Relaxed crystal structures

Zn2Ga7P9 (Imm2), relaxed in r2SCAN:
{"group": "Imm2", "cell": {"a": 11.483, "b": 11.54, "c": 5.462}, "sites": [["Ga", "2a", 0, 0, 0], ["Zn", "4c", 0.3346, 0, -0.0034], ["Ga", "4d", 0, 0.3346, -0.0021], ["Ga", "8e", 0.3322, 0.3331, -0.0037], ["P", "2b", 0.5, 0, 0.2508], ["P", "4c", 0.1681, 0, 0.2487], ["P", "4d", 0.5, 0.3333, 0.2479], ["P", "8e", 0.1666, 0.3339, 0.2487]]}

NiSi5P3 (F222), relaxed in r2SCAN:
{"group": "F222", "cell": {"a": 15.635, "b": 16.075, "c": 5.224}, "sites": [["Si", "4a", 0, 0, 0], ["Ni", "8e", 0.3298, 0, 0], ["Si", "8f", 0, 0.3377, 0], ["Si", "16k", 0.1684, 0.1626, -0.0068], ["Si", "4c", 0.25, 0.25, 0.25], ["P", "8i", 0.25, 0.5774, 0.25], ["Si", "8j", 0.5837, 0.25, 0.25], ["P", "16k", 0.0887, 0.077, 0.2611]]}

TiMoP4 (Cm), relaxed in r2SCAN:
{"group": "Cm", "cell": {"a": 8.663, "b": 3.198, "c": 7.432, "beta": 118.93}, "sites": [["Ti", "2a", 0.158, 0, 0.2], ["Mo", "2a", 0.8421, 0, 0.7984], ["P", "2a", 0.1391, 0, 0.5297], ["P", "2a", 0.8652, 0, 0.476], ["P", "2a", 0.3953, 0, 0.0875], ["P", "2a", 0.5993, 0, 0.9016]]}

NbP4 (C2/c), relaxed in r2SCAN:
{"group": "C2/c", "cell": {"a": 5.4, "b": 11.503, "c": 6.005, "beta": 110.79}, "sites": [["Nb", "4e", 0, 0.9373, 0.25], ["P", "8f", 0.2183, 0.4061, 0.8153], ["P", "8f", 0.279, 0.7724, 0.1883]]}
